Relaxed surfaces of Zr3AlO (Cmcm)

Miller indices refer to the conventional cell with roughly a = 3.4 Å, b = 11.4 Å, c = 9.0 Å. A slab's termination, or an adsorbate's site, needn't be the most stable one. Unless it was free, the lattice is the bulk crystal's, which may come from another functional.

A (130) slab (8 Al, 8 O and 24 Zr atoms), relaxed in r2SCAN:
40
Lattice="7.6456 0 0 0 8.9096 0 0 0 23.7785" pbc="T T F"
Al 2.127 6.682 7.483
Zr 7.526 4.863 7.942
Zr 7.526 8.502 7.942
O 5.328 0.025 8.049
O 5.328 4.43 8.049
Zr 4.958 6.682 7.957
Al 0.914 2.227 8.343
Zr 3.148 0.4 8.455
Zr 5.707 2.227 8.535
Zr 3.148 4.055 8.455
Al 7.529 6.682 10.051
Zr 2.738 6.682 10.293
Zr 5.377 4.852 10.416
Zr 5.377 8.512 10.416
O 3.107 0.019 10.652
O 3.107 4.436 10.652
Zr 0.841 0.45 10.8
Zr 0.841 4.005 10.8
Zr 3.527 2.227 10.998
Al 6.317 2.227 11.247
Al 5.358 6.682 12.532
Zr 0.503 6.682 12.781
Zr 3.189 4.904 12.979
Zr 3.189 8.46 12.979
O 0.923 4.474 13.126
O 0.923 8.891 13.126
Zr 6.298 0.397 13.362
Zr 6.298 4.057 13.362
Zr 1.292 2.227 13.486
Al 4.147 2.227 13.728
Zr 5.969 6.682 15.244
Zr 0.882 4.854 15.323
Zr 0.882 8.51 15.323
Al 3.116 6.682 15.435
O 6.348 4.48 15.73
O 6.348 8.885 15.73
Zr 4.15 0.408 15.836
Zr 6.717 2.227 15.822
Zr 4.15 4.047 15.836
Al 1.903 2.227 16.296

A (130) slab with CO added as an adsorbate (8 Al, 1 C, 9 O and 24 Zr atoms), relaxed in r2SCAN with the first 20 atoms held:
42
Lattice="7.6456 0 0 0 8.9096 0 0 0 23.7785" pbc="T T F"
Al 2.127 6.682 6.233
Zr 7.526 4.863 6.692
Zr 4.958 6.682 6.707
Zr 7.526 8.502 6.692
O 5.328 0.025 6.799
O 5.328 4.43 6.799
Al 0.914 2.227 7.093
Zr 3.148 0.4 7.205
Zr 3.148 4.055 7.205
Zr 5.707 2.227 7.285
Al 7.529 6.682 8.801
Zr 2.738 6.682 9.043
Zr 5.377 4.852 9.166
Zr 5.377 8.512 9.166
O 3.107 0.019 9.402
O 3.107 4.436 9.402
Zr 0.841 0.45 9.55
Zr 0.841 4.005 9.55
Zr 3.527 2.227 9.748
Al 6.317 2.227 9.997
Al 5.335 6.683 11.265
Zr 0.49 6.682 11.538
Zr 3.168 4.883 11.705
Zr 3.165 8.473 11.678
O 0.89 4.461 11.898
O 0.892 8.899 11.887
Zr 6.287 0.406 12.123
Zr 6.28 4.058 12.117
Zr 1.309 2.226 12.236
Al 4.155 2.236 12.483
Zr 5.907 6.664 13.944
Zr 0.84 4.806 14.094
Al 3.005 6.671 14.12
Zr 0.806 8.55 14.084
O 6.318 4.542 14.441
O 6.294 8.815 14.459
Zr 4.068 0.361 14.624
Zr 6.487 2.229 14.729
Zr 4.074 4.112 14.672
Al 1.807 2.198 15.102
C 4.368 2.053 15.799
O 4.96 3.053 16.397

A (130) slab with CO added as an adsorbate (8 Al, 1 C, 9 O and 24 Zr atoms), relaxed in r2SCAN with the first 20 atoms held:
42
Lattice="7.6456 0 0 0 8.9096 0 0 0 23.7785" pbc="T T F"
Al 2.127 6.682 6.233
Zr 7.526 4.863 6.692
Zr 4.958 6.682 6.707
Zr 7.526 8.502 6.692
O 5.328 0.025 6.799
O 5.328 4.43 6.799
Al 0.914 2.227 7.093
Zr 3.148 0.4 7.205
Zr 3.148 4.055 7.205
Zr 5.707 2.227 7.285
Al 7.529 6.682 8.801
Zr 2.738 6.682 9.043
Zr 5.377 4.852 9.166
Zr 5.377 8.512 9.166
O 3.107 0.019 9.402
O 3.107 4.436 9.402
Zr 0.841 0.45 9.55
Zr 0.841 4.005 9.55
Zr 3.527 2.227 9.748
Al 6.317 2.227 9.997
Al 5.312 6.682 11.264
Zr 0.465 6.682 11.535
Zr 3.146 4.913 11.714
Zr 3.146 8.452 11.714
O 0.892 4.463 11.89
O 0.892 8.902 11.89
Zr 6.276 0.397 12.126
Zr 6.276 4.058 12.126
Zr 1.317 2.227 12.258
Al 4.141 2.227 12.471
Zr 5.834 6.682 13.956
Zr 0.746 4.874 14.082
Zr 0.746 8.49 14.082
Al 2.998 6.682 14.204
O 6.253 4.524 14.423
O 6.253 8.84 14.423
Zr 4.073 0.456 14.637
Zr 4.073 3.998 14.637
Zr 6.493 2.227 14.754
Al 1.682 2.227 15.096
C 4.719 2.227 15.883
O 3.342 2.228 16.042

A (130) slab with H added as an adsorbate (8 Al, 1 H, 8 O and 24 Zr atoms), relaxed in r2SCAN with the first 20 atoms held:
41
Lattice="7.6456 0 0 0 8.9096 0 0 0 23.7785" pbc="T T F"
Al 2.127 6.682 6.233
Zr 7.526 4.863 6.692
Zr 4.958 6.682 6.707
Zr 7.526 8.502 6.692
O 5.328 0.025 6.799
O 5.328 4.43 6.799
Al 0.914 2.227 7.093
Zr 3.148 0.4 7.205
Zr 3.148 4.055 7.205
Zr 5.707 2.227 7.285
Al 7.529 6.682 8.801
Zr 2.738 6.682 9.043
Zr 5.377 4.852 9.166
Zr 5.377 8.512 9.166
O 3.107 0.019 9.402
O 3.107 4.436 9.402
Zr 0.841 0.45 9.55
Zr 0.841 4.005 9.55
Zr 3.527 2.227 9.748
Al 6.317 2.227 9.997
Al 5.36 6.682 11.283
Zr 0.501 6.682 11.53
Zr 3.191 4.907 11.733
Zr 3.191 8.457 11.733
O 0.918 4.474 11.883
O 0.918 8.89 11.883
Zr 6.291 0.401 12.119
Zr 6.291 4.054 12.119
Zr 1.305 2.227 12.211
Al 4.145 2.227 12.452
Zr 5.944 6.683 14
Zr 0.882 4.848 14.078
Zr 0.882 8.516 14.077
Al 3.111 6.683 14.225
O 6.359 4.497 14.47
O 6.359 8.868 14.47
Zr 4.151 0.459 14.602
Zr 6.712 2.228 14.599
Zr 4.15 3.997 14.601
Al 1.86 2.227 15.012
H 4.905 2.229 15.583

A (130) slab with H added as an adsorbate (8 Al, 1 H, 8 O and 24 Zr atoms), relaxed in r2SCAN with the first 20 atoms held:
41
Lattice="7.6456 0 0 0 8.9096 0 0 0 23.7785" pbc="T T F"
Al 2.127 6.682 6.233
Zr 7.526 4.863 6.692
Zr 4.958 6.682 6.707
Zr 7.526 8.502 6.692
O 5.328 0.025 6.799
O 5.328 4.43 6.799
Al 0.914 2.227 7.093
Zr 3.148 0.4 7.205
Zr 3.148 4.055 7.205
Zr 5.707 2.227 7.285
Al 7.529 6.682 8.801
Zr 2.738 6.682 9.043
Zr 5.377 4.852 9.166
Zr 5.377 8.512 9.166
O 3.107 0.019 9.402
O 3.107 4.436 9.402
Zr 0.841 0.45 9.55
Zr 0.841 4.005 9.55
Zr 3.527 2.227 9.748
Al 6.317 2.227 9.997
Al 5.349 6.682 11.305
Zr 0.495 6.682 11.52
Zr 3.181 4.891 11.722
Zr 3.181 8.473 11.722
O 0.924 4.486 11.894
O 0.924 8.879 11.894
Zr 6.297 0.398 12.115
Zr 6.297 4.056 12.115
Zr 1.282 2.227 12.22
Al 4.131 2.227 12.472
Zr 5.992 6.682 14.034
Zr 0.881 4.917 14.101
Al 3.16 6.682 14.14
Zr 0.881 8.448 14.101
O 6.319 0.037 14.471
O 6.319 4.418 14.471
Zr 4.145 0.411 14.583
Zr 6.753 2.227 14.57
Zr 4.145 4.043 14.583
Al 1.923 2.227 15.016
H 0.182 6.682 15.034

A (130) slab with N added as an adsorbate (8 Al, 1 N, 8 O and 24 Zr atoms), relaxed in r2SCAN with the first 20 atoms held:
41
Lattice="7.6456 0 0 0 8.9096 0 0 0 23.7785" pbc="T T F"
Al 2.127 6.682 6.233
Zr 7.526 4.863 6.692
Zr 4.958 6.682 6.707
Zr 7.526 8.502 6.692
O 5.328 0.025 6.799
O 5.328 4.43 6.799
Al 0.914 2.227 7.093
Zr 3.148 0.4 7.205
Zr 3.148 4.055 7.205
Zr 5.707 2.227 7.285
Al 7.529 6.682 8.801
Zr 2.738 6.682 9.043
Zr 5.377 4.852 9.166
Zr 5.377 8.512 9.166
O 3.107 0.019 9.402
O 3.107 4.436 9.402
Zr 0.841 0.45 9.55
Zr 0.841 4.005 9.55
Zr 3.527 2.227 9.748
Al 6.317 2.227 9.997
Al 5.341 6.682 11.354
Zr 0.514 6.682 11.506
Zr 3.17 4.869 11.705
Zr 3.17 8.495 11.705
O 0.925 4.472 11.898
O 0.925 8.892 11.898
Zr 6.312 0.391 12.11
Zr 6.312 4.064 12.11
Zr 1.296 2.227 12.261
Al 4.143 2.227 12.454
Al 3.299 6.682 13.976
Zr 6.085 6.682 14.14
Zr 0.939 4.913 14.156
Zr 0.939 8.451 14.156
O 6.331 0.099 14.437
O 6.331 4.355 14.437
Zr 4.162 0.44 14.576
Zr 6.773 2.227 14.595
Zr 4.162 4.015 14.576
N 0.357 6.682 14.978
Al 1.946 2.227 15.089

A (130) slab with N added as an adsorbate (8 Al, 1 N, 8 O and 24 Zr atoms), relaxed in r2SCAN with the first 20 atoms held:
41
Lattice="7.6456 0 0 0 8.9096 0 0 0 23.7785" pbc="T T F"
Al 2.127 6.682 6.233
Zr 7.526 4.863 6.692
Zr 4.958 6.682 6.707
Zr 7.526 8.502 6.692
O 5.328 0.025 6.799
O 5.328 4.43 6.799
Al 0.914 2.227 7.093
Zr 3.148 0.4 7.205
Zr 3.148 4.055 7.205
Zr 5.707 2.227 7.285
Al 7.529 6.682 8.801
Zr 2.738 6.682 9.043
Zr 5.377 4.852 9.166
Zr 5.377 8.512 9.166
O 3.107 0.019 9.402
O 3.107 4.436 9.402
Zr 0.841 0.45 9.55
Zr 0.841 4.005 9.55
Zr 3.527 2.227 9.748
Al 6.317 2.227 9.997
Al 5.337 6.682 11.271
Zr 0.49 6.682 11.543
Zr 3.168 4.892 11.698
Zr 3.168 8.472 11.698
O 0.892 4.465 11.897
O 0.892 8.899 11.897
Zr 6.276 0.399 12.12
Zr 6.276 4.055 12.12
Zr 1.281 2.227 12.221
Al 4.146 2.227 12.448
Zr 5.93 6.682 13.95
Zr 0.855 4.796 14.108
Al 3.01 6.682 14.124
Zr 0.855 8.569 14.108
O 6.304 4.543 14.472
O 6.304 8.821 14.472
Zr 6.533 2.227 14.632
Zr 4.113 0.373 14.681
Zr 4.113 4.082 14.681
Al 1.72 2.227 15.064
N 4.512 2.227 15.431

A (130) slab with Cl added as an adsorbate (8 Al, 1 Cl, 8 O and 24 Zr atoms), relaxed in r2SCAN with the first 20 atoms held:
41
Lattice="7.6456 0 0 0 8.9096 0 0 0 23.7785" pbc="T T F"
Al 2.127 6.682 6.233
Zr 7.526 4.863 6.692
Zr 4.958 6.682 6.707
Zr 7.526 8.502 6.692
O 5.328 0.025 6.799
O 5.328 4.43 6.799
Al 0.914 2.227 7.093
Zr 3.148 0.4 7.205
Zr 3.148 4.055 7.205
Zr 5.707 2.227 7.285
Al 7.529 6.682 8.801
Zr 2.738 6.682 9.043
Zr 5.377 4.852 9.166
Zr 5.377 8.512 9.166
O 3.107 0.019 9.402
O 3.107 4.436 9.402
Zr 0.841 0.45 9.55
Zr 0.841 4.005 9.55
Zr 3.527 2.227 9.748
Al 6.317 2.227 9.997
Al 5.352 6.682 11.283
Zr 0.499 6.682 11.526
Zr 3.185 4.903 11.724
Zr 3.185 8.461 11.724
O 0.908 4.475 11.875
O 0.908 8.89 11.875
Zr 6.286 0.393 12.114
Zr 6.286 4.062 12.114
Zr 1.298 2.227 12.179
Al 4.146 2.227 12.498
Zr 5.929 6.682 13.993
Zr 0.872 4.836 14.068
Zr 0.872 8.529 14.068
Al 3.096 6.682 14.201
O 6.353 4.512 14.461
O 6.353 8.852 14.461
Zr 4.118 0.431 14.643
Zr 6.679 2.228 14.606
Zr 4.118 4.024 14.643
Al 1.815 2.227 14.964
Cl 4.984 2.228 16.561

A (130) slab with Cl added as an adsorbate (8 Al, 1 Cl, 8 O and 24 Zr atoms), relaxed in r2SCAN with the first 20 atoms held:
41
Lattice="7.6456 0 0 0 8.9096 0 0 0 23.7785" pbc="T T F"
Al 2.127 6.682 6.233
Zr 7.526 4.863 6.692
Zr 4.958 6.682 6.707
Zr 7.526 8.502 6.692
O 5.328 0.025 6.799
O 5.328 4.43 6.799
Al 0.914 2.227 7.093
Zr 3.148 0.4 7.205
Zr 3.148 4.055 7.205
Zr 5.707 2.227 7.285
Al 7.529 6.682 8.801
Zr 2.738 6.682 9.043
Zr 5.377 4.852 9.166
Zr 5.377 8.512 9.166
O 3.107 0.019 9.402
O 3.107 4.436 9.402
Zr 0.841 0.45 9.55
Zr 0.841 4.005 9.55
Zr 3.527 2.227 9.748
Al 6.317 2.227 9.997
Al 5.347 6.682 11.312
Zr 0.5 6.683 11.557
Zr 3.177 4.877 11.705
Zr 3.178 8.488 11.705
O 0.917 4.48 11.902
O 0.918 8.884 11.902
Zr 6.297 0.397 12.106
Zr 6.296 4.058 12.106
Zr 1.285 2.227 12.234
Al 4.136 2.227 12.457
Al 3.174 6.682 14.045
Zr 0.901 4.883 14.136
Zr 5.98 6.683 14.059
Zr 0.901 8.482 14.136
O 6.296 0.07 14.446
O 6.296 4.386 14.445
Zr 4.126 0.423 14.566
Zr 6.745 2.227 14.57
Zr 4.127 4.032 14.566
Al 1.906 2.228 15.048
Cl 0.099 6.683 15.982

A (130) slab with S added as an adsorbate (8 Al, 8 O, 1 S and 24 Zr atoms), relaxed in r2SCAN with the first 20 atoms held:
41
Lattice="7.6456 0 0 0 8.9096 0 0 0 23.7785" pbc="T T F"
Al 2.127 6.682 6.233
Zr 7.526 4.863 6.692
Zr 4.958 6.682 6.707
Zr 7.526 8.502 6.692
O 5.328 0.025 6.799
O 5.328 4.43 6.799
Al 0.914 2.227 7.093
Zr 3.148 0.4 7.205
Zr 3.148 4.055 7.205
Zr 5.707 2.227 7.285
Al 7.529 6.682 8.801
Zr 2.738 6.682 9.043
Zr 5.377 4.852 9.166
Zr 5.377 8.512 9.166
O 3.107 0.019 9.402
O 3.107 4.436 9.402
Zr 0.841 0.45 9.55
Zr 0.841 4.005 9.55
Zr 3.527 2.227 9.748
Al 6.317 2.227 9.997
Al 5.35 6.682 11.289
Zr 0.494 6.682 11.522
Zr 3.185 4.911 11.719
Zr 3.186 8.453 11.72
O 0.905 4.477 11.873
O 0.905 8.888 11.873
Zr 6.28 0.399 12.119
Zr 6.28 4.056 12.119
Zr 1.285 2.228 12.176
Al 4.131 2.228 12.506
Zr 5.935 6.682 13.985
Zr 0.887 4.84 14.066
Zr 0.886 8.524 14.066
Al 3.109 6.682 14.194
O 6.372 4.515 14.433
O 6.373 8.85 14.432
Zr 6.692 2.228 14.645
Zr 4.125 0.431 14.68
Zr 4.126 4.024 14.68
Al 1.833 2.227 14.938
S 4.872 2.228 16.399

A (130) slab with S added as an adsorbate (8 Al, 8 O, 1 S and 24 Zr atoms), relaxed in r2SCAN with the first 20 atoms held:
41
Lattice="7.6456 0 0 0 8.9096 0 0 0 23.7785" pbc="T T F"
Al 2.127 6.682 6.233
Zr 7.526 4.863 6.692
Zr 4.958 6.682 6.707
Zr 7.526 8.502 6.692
O 5.328 0.025 6.799
O 5.328 4.43 6.799
Al 0.914 2.227 7.093
Zr 3.148 0.4 7.205
Zr 3.148 4.055 7.205
Zr 5.707 2.227 7.285
Al 7.529 6.682 8.801
Zr 2.738 6.682 9.043
Zr 5.377 4.852 9.166
Zr 5.377 8.512 9.166
O 3.107 0.019 9.402
O 3.107 4.436 9.402
Zr 0.841 0.45 9.55
Zr 0.841 4.005 9.55
Zr 3.527 2.227 9.748
Al 6.317 2.227 9.997
Al 5.355 6.682 11.336
Zr 0.515 6.682 11.556
Zr 3.186 4.868 11.701
Zr 3.186 8.496 11.701
O 0.935 4.477 11.902
O 0.935 8.887 11.902
Zr 6.316 0.398 12.101
Zr 6.316 4.057 12.101
Zr 1.297 2.227 12.24
Al 4.151 2.227 12.454
Al 3.257 6.682 13.993
Zr 6.07 6.682 14.091
Zr 0.949 4.886 14.171
Zr 0.949 8.478 14.171
O 6.341 0.085 14.423
O 6.34 4.369 14.423
Zr 4.179 0.427 14.562
Zr 6.786 2.227 14.565
Zr 4.178 4.028 14.562
Al 1.965 2.227 15.035
S 0.293 6.682 15.857
